Relaxed structures from a DFT study of Sc in place of Al at the 180° domain wall on (21-30) in wurtzite AlN

They can include metastable forms and reference structures, such as a clean host or a free molecule. Learned potentials proposed many of the starting structures, and made any amorphous part.

The defect with the wall at one place (Al107N108Sc), relaxed in r2SCAN+rVV10:
216
Lattice="9.9454 0 0 0 8.2116 0 -0.0002 2.931 27.5021" pbc="T T T"
N 2.642 0.241 0.373
N 7.615 0.241 0.373
Al 4.556 0.252 0.379
Al 9.529 0.252 0.378
N 0.156 1.982 0.711
Al 2.07 1.971 0.715
N 5.128 1.983 0.712
Al 7.042 1.97 0.715
N 2.64 5.528 1.394
Al 4.559 5.529 1.402
N 7.611 5.528 1.394
Al 9.531 5.53 1.4
N 0.17 7.278 1.704
Al 2.056 7.272 1.698
N 5.142 7.278 1.707
Al 7.028 7.272 1.698
N 2.654 2.59 2.384
Al 4.543 2.588 2.38
N 7.626 2.59 2.384
Al 9.516 2.588 2.377
N 0.169 4.341 2.718
Al 2.059 4.346 2.716
N 5.141 4.341 2.724
Al 7.031 4.346 2.716
N 2.65 7.867 3.394
Al 4.546 7.868 3.4
N 7.622 7.867 3.394
Al 9.518 7.868 3.397
N 0.165 1.413 3.73
Al 2.062 1.412 3.735
N 5.137 1.414 3.736
Al 7.034 1.412 3.736
N 2.652 4.931 4.41
Al 4.547 4.931 4.416
N 7.623 4.931 4.41
Al 9.519 4.932 4.407
N 0.165 6.69 4.742
Al 2.063 6.691 4.745
N 5.137 6.69 4.748
Al 7.036 6.691 4.745
N 2.652 1.999 5.425
Al 4.549 1.999 5.428
N 7.624 2 5.425
Al 9.522 1.998 5.42
N 0.167 3.757 5.748
Al 2.064 3.758 5.761
N 5.138 3.757 5.766
Al 7.034 3.758 5.761
N 2.652 7.277 6.438
Al 4.55 7.277 6.441
N 7.625 7.278 6.438
Al 9.523 7.277 6.434
N 0.167 0.822 6.768
Al 2.064 0.824 6.776
N 5.139 0.824 6.781
Al 7.037 0.825 6.778
Al 9.522 4.346 7.432
N 2.657 4.345 7.452
Al 4.552 4.344 7.46
N 7.623 4.346 7.452
N 0.167 6.099 7.781
Al 2.064 6.102 7.788
N 5.139 6.106 7.795
Al 7.034 6.105 7.788
N 2.653 1.409 8.469
Al 4.55 1.411 8.472
N 7.628 1.41 8.47
Al 9.527 1.41 8.457
N 0.17 3.175 8.767
Al 2.066 3.169 8.799
N 5.141 3.169 8.815
Al 7.035 3.168 8.802
N 2.658 6.689 9.482
Al 4.547 6.689 9.492
N 7.629 6.692 9.481
Al 9.521 6.678 9.475
N 0.174 8.422 9.791
Al 2.064 8.443 9.824
N 5.143 8.447 9.827
Al 7.031 8.446 9.823
N 2.672 3.76 10.493
Al 4.555 3.765 10.515
N 7.634 3.765 10.494
Al 9.522 3.772 10.451
N 0.157 5.513 10.819
Al 2.08 5.505 10.812
N 5.127 5.512 10.821
Al 7.046 5.513 10.812
Al 9.53 9.044 11.447
N 2.659 9.043 11.493
N 7.616 9.05 11.492
Al 4.57 9.065 11.505
N 0.19 2.542 11.677
Al 2.085 2.565 11.81
Al 7.065 2.575 11.827
N 5.157 2.588 11.852
N 2.176 6.109 12.594
Al 5.223 6.125 12.598
N 7.131 6.125 12.589
Al 0.261 6.166 12.594
Al 2.743 7.843 12.94
N 4.655 7.854 12.943
Al 7.72 7.851 12.94
N 9.639 7.898 12.932
Sc 0.088 3.168 13.608
N 2.215 3.165 13.591
Al 5.247 3.181 13.633
N 7.236 3.178 13.625
Al 2.76 4.918 13.921
N 4.661 4.932 13.938
Al 7.701 4.986 13.948
N 9.566 5.109 13.971
Al 0.264 8.416 14.648
N 2.159 8.448 14.621
Al 5.233 8.443 14.618
N 7.118 8.433 14.621
Al 2.755 1.998 14.945
N 4.662 1.997 14.961
Al 7.696 1.963 15.008
N 9.562 1.88 15.106
N 2.167 5.512 15.629
Al 5.224 5.521 15.649
Al 0.268 5.538 15.665
N 7.114 5.521 15.655
Al 2.746 7.274 15.98
N 4.64 7.28 15.981
Al 7.722 7.273 15.991
N 9.617 7.269 16.018
Al 0.263 2.559 16.707
N 2.163 2.576 16.654
Al 5.224 2.583 16.669
N 7.113 2.583 16.681
Al 2.742 4.34 16.991
N 4.637 4.343 16.996
Al 7.716 4.341 16.997
N 9.618 4.332 16.995
Al 0.259 7.866 17.695
N 2.157 7.86 17.675
Al 5.231 7.863 17.675
N 7.129 7.865 17.679
Al 2.746 9.618 18.015
N 4.64 9.619 18.018
Al 7.719 9.621 18.029
N 9.615 9.616 18.061
Al 0.258 4.927 18.693
N 2.155 4.927 18.686
Al 5.233 4.929 18.688
N 7.131 4.929 18.691
Al 2.746 6.687 19.027
N 4.644 6.688 19.027
Al 7.719 6.688 19.031
N 9.616 6.684 19.038
Al 0.263 10.208 19.732
N 2.16 10.208 19.71
Al 5.231 10.208 19.709
N 7.127 10.209 19.716
Al 2.747 3.756 20.041
N 4.644 3.757 20.041
Al 7.719 3.756 20.045
N 9.617 3.757 20.049
Al 0.261 7.274 20.727
N 2.159 7.275 20.72
Al 5.234 7.275 20.72
N 7.131 7.276 20.723
Al 2.749 9.033 21.061
N 4.645 9.033 21.061
Al 7.72 9.034 21.065
N 9.617 9.031 21.075
Al 0.262 4.344 21.739
N 2.159 4.343 21.733
Al 5.234 4.342 21.734
N 7.131 4.344 21.736
Al 2.749 6.101 22.073
N 4.646 6.101 22.072
Al 7.721 6.102 22.074
N 9.618 6.101 22.078
Al 0.262 9.62 22.761
N 2.161 9.622 22.754
Al 5.234 9.621 22.754
N 7.132 9.622 22.756
Al 2.751 3.17 23.084
N 4.646 3.17 23.086
Al 7.723 3.17 23.085
N 9.619 3.17 23.089
Al 0.264 6.689 23.766
N 2.161 6.687 23.765
Al 5.236 6.689 23.763
N 7.133 6.687 23.766
Al 2.752 8.444 24.1
N 4.648 8.445 24.105
Al 7.724 8.444 24.102
N 9.62 8.445 24.11
Al 0.266 3.755 24.783
N 2.157 3.76 24.776
Al 5.239 3.755 24.781
N 7.129 3.76 24.777
Al 2.754 5.513 25.119
N 4.644 5.51 25.114
Al 7.727 5.513 25.12
N 9.616 5.51 25.116
Al 0.27 9.04 25.803
N 2.156 9.034 25.793
Al 5.242 9.04 25.801
N 7.127 9.034 25.794
Al 2.739 10.783 26.097
N 4.659 10.785 26.105
Al 7.711 10.783 26.097
N 9.631 10.785 26.105
Al 0.255 6.13 26.784
N 2.17 6.118 26.787
Al 5.227 6.13 26.784
N 7.142 6.118 26.787
Al 2.742 7.849 27.12
Al 7.713 7.849 27.121
N 4.656 7.86 27.126
N 9.627 7.859 27.126

The defect with the wall at one place (Al107N108Sc), relaxed in r2SCAN+rVV10:
216
Lattice="9.9454 0 0 0 8.2116 0 -0.0002 2.931 27.5021" pbc="T T T"
N 2.643 0.241 0.373
N 7.615 0.241 0.373
Al 4.556 0.252 0.379
Al 9.529 0.252 0.378
N 0.156 1.983 0.711
Al 2.07 1.97 0.715
N 5.128 1.983 0.713
Al 7.042 1.971 0.715
N 2.64 5.528 1.393
Al 4.559 5.53 1.402
N 7.611 5.528 1.393
Al 9.531 5.53 1.399
N 0.17 7.278 1.705
Al 2.056 7.273 1.698
N 5.142 7.279 1.707
Al 7.028 7.273 1.698
N 2.653 2.591 2.384
Al 4.543 2.588 2.38
N 7.626 2.591 2.384
Al 9.516 2.589 2.377
N 0.168 4.341 2.717
Al 2.059 4.347 2.715
N 5.14 4.341 2.723
Al 7.03 4.346 2.715
N 2.649 7.867 3.394
Al 4.545 7.869 3.4
N 7.622 7.867 3.394
Al 9.518 7.869 3.397
N 0.164 1.413 3.73
Al 2.061 1.412 3.735
N 5.136 1.415 3.736
Al 7.033 1.412 3.735
N 2.651 4.932 4.409
Al 4.546 4.932 4.415
N 7.622 4.932 4.409
Al 9.518 4.933 4.405
N 0.164 6.69 4.743
Al 2.063 6.691 4.746
N 5.136 6.691 4.748
Al 7.035 6.692 4.745
N 2.651 2 5.426
Al 4.548 1.999 5.428
N 7.623 2 5.425
Al 9.521 1.999 5.42
N 0.166 3.757 5.746
Al 2.063 3.759 5.759
N 5.137 3.758 5.764
Al 7.032 3.759 5.758
N 2.651 7.278 6.44
Al 4.548 7.279 6.441
N 7.623 7.279 6.438
Al 9.521 7.278 6.435
N 0.165 0.824 6.769
Al 2.062 0.825 6.777
N 5.138 0.826 6.781
Al 7.035 0.826 6.778
N 2.655 4.346 7.449
N 7.621 4.347 7.448
Al 9.519 4.346 7.429
Al 4.55 4.345 7.456
N 0.165 6.098 7.781
Al 2.063 6.102 7.792
N 5.136 6.105 7.795
Al 7.033 6.105 7.788
N 2.651 1.413 8.472
Al 4.549 1.413 8.475
N 7.626 1.414 8.471
Al 9.527 1.412 8.461
N 0.168 3.179 8.764
Al 2.064 3.175 8.799
N 5.139 3.173 8.811
Al 7.034 3.173 8.799
N 2.65 6.684 9.487
Al 4.546 6.692 9.487
N 7.622 6.689 9.479
Al 9.52 6.68 9.469
N 0.167 8.424 9.795
Al 2.063 8.442 9.818
Al 7.032 8.447 9.817
N 5.138 8.451 9.83
Al 9.521 3.767 10.447
N 2.667 3.768 10.49
Al 4.555 3.761 10.509
N 7.629 3.77 10.489
N 0.163 5.519 10.846
N 5.138 5.518 10.842
Al 7.025 5.521 10.835
Al 2.06 5.516 10.852
N 2.668 9.028 11.514
Al 4.55 9.046 11.53
N 7.631 9.035 11.514
Al 9.519 9.023 11.477
N 0.186 2.535 11.668
Al 2.086 2.568 11.8
N 5.152 2.583 11.844
Al 7.065 2.578 11.818
N 2.647 6.119 12.525
Al 4.562 6.135 12.518
N 7.588 6.137 12.502
Al 9.506 6.183 12.508
N 0.159 7.902 12.856
Al 2.075 7.857 12.857
N 5.12 7.871 12.864
Al 7.031 7.866 12.854
Sc 0.096 3.171 13.6
N 2.214 3.159 13.585
Al 5.25 3.183 13.623
N 7.23 3.173 13.617
Al 2.75 4.896 13.955
N 4.682 4.919 13.956
Al 7.686 4.967 13.972
N 9.585 5.089 13.997
N 2.177 8.448 14.644
N 7.128 8.436 14.646
Al 0.253 8.419 14.678
Al 5.215 8.451 14.652
Al 2.759 1.99 14.941
N 4.66 2.001 14.958
Al 7.7 1.958 15.001
N 9.562 1.884 15.102
N 2.167 5.512 15.636
Al 5.229 5.52 15.645
Al 0.273 5.536 15.668
N 7.114 5.524 15.659
Al 2.75 7.273 15.978
N 4.637 7.273 15.985
Al 7.726 7.275 15.987
N 9.617 7.264 16.024
Al 0.266 2.562 16.706
N 2.166 2.576 16.651
Al 5.227 2.587 16.668
N 7.116 2.585 16.677
Al 2.746 4.337 16.997
N 4.64 4.344 16.998
Al 7.72 4.34 17
N 9.621 4.332 17.001
Al 0.263 7.865 17.7
N 2.16 7.858 17.677
Al 5.235 7.861 17.678
N 7.131 7.863 17.68
Al 2.748 9.617 18.013
N 4.643 9.618 18.015
Al 7.72 9.621 18.026
N 9.618 9.615 18.059
Al 0.26 4.926 18.697
N 2.158 4.927 18.689
Al 5.235 4.928 18.69
N 7.133 4.929 18.692
Al 2.748 6.686 19.029
N 4.646 6.687 19.029
Al 7.721 6.688 19.032
N 9.618 6.683 19.041
Al 0.265 10.207 19.731
N 2.163 10.207 19.709
Al 5.233 10.207 19.708
N 7.129 10.208 19.715
Al 2.75 3.755 20.043
N 4.646 3.755 20.042
Al 7.721 3.755 20.046
N 9.618 3.755 20.052
Al 0.263 7.273 20.729
N 2.161 7.274 20.722
Al 5.236 7.274 20.721
N 7.133 7.275 20.724
Al 2.75 9.033 21.061
N 4.647 9.033 21.061
Al 7.722 9.034 21.064
N 9.619 9.03 21.074
Al 0.263 4.343 21.74
N 2.161 4.343 21.735
Al 5.236 4.341 21.735
N 7.133 4.343 21.737
Al 2.75 6.101 22.074
N 4.647 6.1 22.073
Al 7.722 6.101 22.075
N 9.619 6.1 22.079
Al 0.263 9.62 22.761
N 2.162 9.621 22.754
Al 5.235 9.621 22.754
N 7.133 9.622 22.756
Al 2.752 3.17 23.084
N 4.648 3.169 23.087
Al 7.724 3.17 23.086
N 9.62 3.169 23.09
Al 0.265 6.688 23.767
N 2.162 6.686 23.765
Al 5.237 6.688 23.763
N 7.134 6.686 23.766
Al 2.753 8.443 24.1
N 4.649 8.445 24.105
Al 7.725 8.444 24.101
N 9.621 8.444 24.11
Al 0.267 3.755 24.784
N 2.158 3.76 24.776
Al 5.239 3.755 24.782
N 7.13 3.76 24.777
Al 2.755 5.512 25.12
N 4.645 5.51 25.115
Al 7.727 5.512 25.12
N 9.617 5.51 25.117
Al 0.27 9.04 25.803
N 2.156 9.034 25.793
Al 5.242 9.04 25.801
N 7.128 9.034 25.793
Al 2.74 10.783 26.097
N 4.659 10.785 26.105
Al 7.712 10.783 26.098
N 9.632 10.785 26.106
Al 0.256 6.13 26.785
N 2.17 6.118 26.787
Al 5.228 6.13 26.784
N 7.142 6.118 26.788
Al 2.742 7.849 27.12
Al 7.714 7.849 27.12
N 4.656 7.86 27.126
N 9.628 7.859 27.125

The defect with the wall at one place (Al107N108Sc), relaxed in r2SCAN+rVV10:
216
Lattice="9.9454 0 0 0 8.2116 0 -0.0002 2.931 27.5021" pbc="T T T"
N 2.646 0.241 0.375
N 7.618 0.241 0.375
Al 4.56 0.252 0.38
Al 9.532 0.252 0.38
N 0.159 1.983 0.712
Al 2.074 1.97 0.716
N 5.131 1.983 0.714
Al 7.046 1.971 0.716
N 2.643 5.528 1.395
Al 4.562 5.53 1.403
N 7.614 5.528 1.395
Al 9.534 5.53 1.401
N 0.173 7.278 1.707
Al 2.059 7.273 1.7
N 5.145 7.279 1.709
Al 7.031 7.273 1.7
N 2.657 2.591 2.385
Al 4.546 2.589 2.381
N 7.629 2.591 2.385
Al 9.519 2.589 2.378
N 0.171 4.341 2.719
Al 2.062 4.347 2.716
N 5.143 4.341 2.724
Al 7.034 4.347 2.717
N 2.652 7.868 3.396
Al 4.548 7.869 3.402
N 7.625 7.867 3.396
Al 9.521 7.869 3.399
N 0.167 1.414 3.731
Al 2.064 1.413 3.736
N 5.139 1.415 3.736
Al 7.036 1.413 3.737
N 2.654 4.933 4.41
Al 4.549 4.932 4.415
N 7.625 4.932 4.412
Al 9.521 4.933 4.408
N 0.167 6.691 4.745
Al 2.065 6.692 4.747
N 5.139 6.691 4.75
Al 7.038 6.692 4.748
N 2.654 2.001 5.426
Al 4.551 2 5.427
N 7.626 2.001 5.427
Al 9.523 2 5.421
N 0.168 3.758 5.749
Al 2.065 3.76 5.76
N 5.14 3.759 5.765
Al 7.036 3.759 5.763
N 2.654 7.28 6.44
Al 4.551 7.279 6.443
N 7.626 7.279 6.442
Al 9.524 7.279 6.437
N 0.168 0.825 6.769
Al 2.065 0.827 6.777
N 5.14 0.827 6.78
Al 7.037 0.827 6.779
N 2.657 4.348 7.449
Al 9.521 4.348 7.432
Al 4.553 4.347 7.456
N 7.624 4.347 7.454
N 0.168 6.1 7.784
Al 2.066 6.104 7.791
N 5.14 6.106 7.796
Al 7.036 6.105 7.795
N 2.653 1.416 8.47
Al 4.551 1.414 8.472
N 7.629 1.413 8.471
Al 9.527 1.412 8.459
N 0.167 3.179 8.768
Al 2.064 3.178 8.798
N 5.143 3.172 8.809
Al 7.038 3.171 8.809
N 2.655 6.691 9.485
Al 4.553 6.693 9.49
N 7.625 6.689 9.489
Al 9.523 6.681 9.475
N 0.168 8.429 9.794
Al 2.063 8.448 9.816
N 5.142 8.453 9.824
Al 7.036 8.451 9.821
N 2.671 3.774 10.485
Al 4.561 3.768 10.497
N 7.62 3.755 10.507
Al 9.521 3.764 10.452
N 0.162 5.52 10.848
Al 2.064 5.521 10.84
N 5.145 5.524 10.848
Al 7.038 5.517 10.845
N 2.672 9.031 11.51
Al 4.556 9.032 11.523
N 7.622 9.04 11.517
Al 9.517 9.028 11.474
N 0.223 2.537 11.68
Al 2.088 2.575 11.804
N 5.122 2.588 11.864
Al 7.026 2.583 11.876
N 2.669 6.123 12.529
Al 4.551 6.12 12.543
N 7.624 6.102 12.547
Al 9.513 6.158 12.541
N 0.148 7.904 12.846
Al 2.07 7.869 12.845
N 5.13 7.863 12.859
Al 7.047 7.857 12.855
N 2.552 3.186 13.542
Al 4.534 3.198 13.54
N 7.57 3.164 13.568
Sc 9.69 3.184 13.55
N 5.1 4.933 13.886
Al 7.032 4.91 13.883
Al 2.103 4.982 13.893
N 0.206 5.109 13.915
N 2.166 8.434 14.641
N 7.134 8.437 14.643
Al 5.222 8.464 14.641
Al 0.251 8.412 14.669
Al 2.719 1.962 14.991
N 4.629 1.987 14.974
Al 7.706 1.951 15.005
N 9.603 1.88 15.111
Al 0.284 5.546 15.711
N 2.207 5.525 15.69
Al 5.216 5.527 15.673
N 7.134 5.517 15.662
Al 2.767 7.276 15.985
N 4.648 7.284 15.981
Al 7.725 7.261 15.977
N 9.611 7.262 16.019
Al 0.268 2.563 16.712
N 2.159 2.582 16.672
Al 5.234 2.583 16.652
N 7.121 2.581 16.669
Al 2.762 4.336 17.008
N 4.649 4.336 17.003
Al 7.724 4.339 16.988
N 9.622 4.33 17.003
Al 0.264 7.868 17.698
N 2.163 7.865 17.68
Al 5.244 7.865 17.678
N 7.137 7.86 17.675
Al 2.755 9.618 18.025
N 4.65 9.622 18.014
Al 7.723 9.618 18.024
N 9.618 9.616 18.063
Al 0.266 4.924 18.702
N 2.163 4.925 18.698
Al 5.245 4.926 18.694
N 7.141 4.925 18.689
Al 2.752 6.686 19.029
N 4.651 6.686 19.026
Al 7.726 6.685 19.028
N 9.624 6.682 19.039
Al 0.269 10.206 19.734
N 2.167 10.208 19.716
Al 5.239 10.207 19.708
N 7.134 10.207 19.714
Al 2.755 3.755 20.05
N 4.652 3.755 20.045
Al 7.726 3.753 20.045
N 9.623 3.754 20.054
Al 0.267 7.273 20.729
N 2.165 7.274 20.723
Al 5.24 7.273 20.72
N 7.137 7.273 20.721
Al 2.755 9.032 21.065
N 4.652 9.032 21.061
Al 7.726 9.032 21.064
N 9.623 9.029 21.077
Al 0.268 4.342 21.743
N 2.165 4.342 21.74
Al 5.241 4.341 21.737
N 7.138 4.342 21.737
Al 2.755 6.101 22.076
N 4.652 6.1 22.073
Al 7.727 6.1 22.075
N 9.624 6.099 22.079
Al 0.267 9.619 22.763
N 2.166 9.621 22.757
Al 5.24 9.62 22.754
N 7.138 9.621 22.756
Al 2.756 3.169 23.088
N 4.652 3.168 23.088
Al 7.728 3.169 23.087
N 9.624 3.168 23.092
Al 0.269 6.688 23.768
N 2.166 6.686 23.767
Al 5.242 6.688 23.764
N 7.138 6.686 23.766
Al 2.757 8.443 24.103
N 4.653 8.444 24.106
Al 7.729 8.443 24.102
N 9.625 8.444 24.111
Al 0.271 3.754 24.786
N 2.162 3.759 24.779
Al 5.244 3.754 24.784
N 7.134 3.759 24.778
Al 2.759 5.512 25.122
N 4.649 5.51 25.116
Al 7.731 5.512 25.121
N 9.621 5.509 25.118
Al 0.274 9.04 25.805
N 2.16 9.034 25.795
Al 5.246 9.04 25.802
N 7.132 9.034 25.794
Al 2.744 10.782 26.1
N 4.663 10.785 26.107
Al 7.716 10.782 26.099
N 9.635 10.784 26.108
Al 0.259 6.13 26.786
N 2.174 6.118 26.788
Al 5.232 6.13 26.785
N 7.146 6.117 26.788
Al 2.746 7.848 27.122
Al 7.717 7.848 27.122
N 4.66 7.86 27.127
N 9.631 7.859 27.127

The defect with the wall at one place (Al107N108Sc), relaxed in r2SCAN+rVV10:
216
Lattice="9.9454 0 0 0 8.2116 0 -0.0002 2.931 27.5021" pbc="T T T"
N 2.646 0.241 0.375
N 7.618 0.241 0.374
Al 4.56 0.252 0.381
Al 9.532 0.252 0.38
N 0.159 1.983 0.713
Al 2.073 1.97 0.717
N 5.131 1.983 0.714
Al 7.046 1.97 0.716
N 2.642 5.527 1.396
Al 4.561 5.53 1.404
N 7.614 5.527 1.395
Al 9.533 5.53 1.402
N 0.172 7.278 1.707
Al 2.058 7.272 1.7
N 5.144 7.279 1.709
Al 7.03 7.272 1.7
N 2.655 2.59 2.386
Al 4.545 2.588 2.382
N 7.628 2.59 2.386
Al 9.518 2.588 2.379
N 0.169 4.341 2.721
Al 2.06 4.346 2.717
N 5.142 4.341 2.725
Al 7.032 4.346 2.717
N 2.65 7.867 3.396
Al 4.546 7.868 3.402
N 7.622 7.867 3.396
Al 9.519 7.868 3.399
N 0.164 1.413 3.733
Al 2.061 1.412 3.737
N 5.137 1.414 3.737
Al 7.034 1.412 3.737
N 2.651 4.931 4.412
Al 4.546 4.931 4.417
N 7.622 4.931 4.412
Al 9.518 4.932 4.41
N 0.163 6.69 4.745
Al 2.062 6.691 4.747
N 5.136 6.691 4.75
Al 7.034 6.691 4.748
N 2.65 1.999 5.428
Al 4.547 1.999 5.429
N 7.622 2 5.428
Al 9.519 1.999 5.423
N 0.164 3.757 5.753
Al 2.061 3.759 5.762
N 5.136 3.757 5.766
Al 7.032 3.758 5.763
N 2.649 7.278 6.441
Al 4.546 7.278 6.442
N 7.621 7.278 6.441
Al 9.519 7.278 6.437
N 0.163 0.824 6.772
Al 2.06 0.825 6.779
N 5.135 0.825 6.782
Al 7.032 0.825 6.78
Al 9.516 4.346 7.437
N 2.651 4.346 7.453
Al 4.546 4.345 7.457
N 7.619 4.346 7.454
N 0.162 6.099 7.784
Al 2.06 6.103 7.791
N 5.134 6.104 7.795
Al 7.03 6.104 7.793
N 2.647 1.413 8.473
Al 4.545 1.413 8.474
N 7.622 1.412 8.472
Al 9.52 1.411 8.462
N 0.161 3.176 8.777
Al 2.058 3.175 8.804
N 5.135 3.172 8.811
Al 7.031 3.171 8.807
N 2.648 6.689 9.484
Al 4.545 6.69 9.488
N 7.619 6.688 9.486
Al 9.516 6.682 9.474
N 0.161 8.431 9.801
Al 2.058 8.446 9.823
N 5.135 8.449 9.826
Al 7.03 8.448 9.823
N 2.656 3.77 10.493
Al 4.545 3.765 10.501
N 7.614 3.757 10.505
Al 9.518 3.761 10.463
N 0.155 5.521 10.842
Al 2.056 5.522 10.84
N 5.137 5.522 10.846
Al 7.031 5.519 10.841
N 2.656 9.023 11.517
Al 4.545 9.03 11.519
N 7.614 9.037 11.518
Al 9.515 9.029 11.48
N 0.207 2.546 11.716
Al 2.08 2.574 11.825
N 5.102 2.585 11.862
Al 6.999 2.58 11.85
N 2.657 6.121 12.527
Al 4.541 6.113 12.538
N 7.618 6.107 12.539
Al 9.514 6.144 12.535
N 0.158 7.898 12.87
Al 2.053 7.87 12.882
N 5.144 7.864 12.88
Al 7.032 7.865 12.885
N 2.6 3.169 13.565
Al 4.521 3.176 13.572
N 7.513 3.167 13.561
Sc 9.576 3.174 13.579
N 5.08 4.935 13.885
Al 7.003 4.929 13.866
Al 2.102 4.963 13.884
N 0.201 5.081 13.903
N 2.654 8.443 14.558
Al 9.531 8.436 14.582
Al 4.56 8.465 14.557
N 7.608 8.456 14.565
Al 2.101 1.958 14.937
N 5.089 1.995 14.915
Al 7.006 1.971 14.903
N 0.208 1.886 15.028
N 2.203 5.52 15.681
Al 5.217 5.53 15.67
N 7.13 5.509 15.65
Al 0.288 5.553 15.694
Al 7.705 7.238 16.006
Al 2.759 7.254 16.012
N 4.671 7.269 16.005
N 9.615 7.251 16.03
Al 0.291 2.577 16.741
N 2.211 2.596 16.707
Al 5.218 2.593 16.699
N 7.14 2.582 16.678
Al 2.776 4.342 17.007
N 4.657 4.346 17.007
Al 7.734 4.329 16.976
N 9.629 4.333 16.993
Al 0.272 7.871 17.682
N 2.166 7.871 17.68
Al 5.252 7.865 17.678
N 7.139 7.864 17.679
Al 2.77 9.62 18.029
N 4.657 9.615 18.028
Al 7.731 9.622 18.011
N 9.622 9.616 18.05
Al 0.272 4.932 18.697
N 2.169 4.933 18.697
Al 5.254 4.934 18.697
N 7.151 4.928 18.682
Al 2.758 6.69 19.034
N 4.657 6.69 19.031
Al 7.735 6.687 19.03
N 9.631 6.689 19.035
Al 0.274 10.206 19.73
N 2.171 10.208 19.719
Al 5.25 10.208 19.716
N 7.144 10.207 19.709
Al 2.759 3.758 20.046
N 4.659 3.757 20.043
Al 7.732 3.756 20.04
N 9.63 3.756 20.047
Al 0.273 7.275 20.726
N 2.171 7.278 20.725
Al 5.246 7.276 20.723
N 7.143 7.275 20.721
Al 2.76 9.035 21.068
N 4.657 9.034 21.065
Al 7.731 9.034 21.062
N 9.628 9.031 21.073
Al 0.273 4.343 21.739
N 2.17 4.344 21.738
Al 5.246 4.343 21.737
N 7.143 4.343 21.733
Al 2.759 6.102 22.076
N 4.657 6.101 22.074
Al 7.732 6.101 22.074
N 9.629 6.101 22.077
Al 0.271 9.621 22.761
N 2.17 9.622 22.759
Al 5.245 9.621 22.757
N 7.142 9.622 22.755
Al 2.76 3.171 23.087
N 4.656 3.17 23.088
Al 7.732 3.17 23.084
N 9.628 3.17 23.089
Al 0.272 6.689 23.766
N 2.169 6.687 23.767
Al 5.245 6.689 23.765
N 7.142 6.686 23.765
Al 2.76 8.444 24.104
N 4.656 8.445 24.107
Al 7.732 8.444 24.102
N 9.628 8.445 24.11
Al 0.273 3.755 24.785
N 2.164 3.76 24.778
Al 5.246 3.755 24.784
N 7.137 3.76 24.776
Al 2.761 5.513 25.122
N 4.651 5.511 25.116
Al 7.734 5.512 25.121
N 9.623 5.51 25.117
Al 0.276 9.04 25.804
N 2.161 9.034 25.796
Al 5.248 9.04 25.803
N 7.134 9.034 25.794
Al 2.745 10.783 26.099
N 4.665 10.786 26.107
Al 7.717 10.783 26.098
N 9.637 10.785 26.107
Al 0.26 6.131 26.786
N 2.175 6.118 26.789
Al 5.232 6.13 26.786
N 7.147 6.117 26.788
Al 2.746 7.848 27.123
Al 7.718 7.848 27.122
N 4.66 7.86 27.128
N 9.632 7.86 27.127
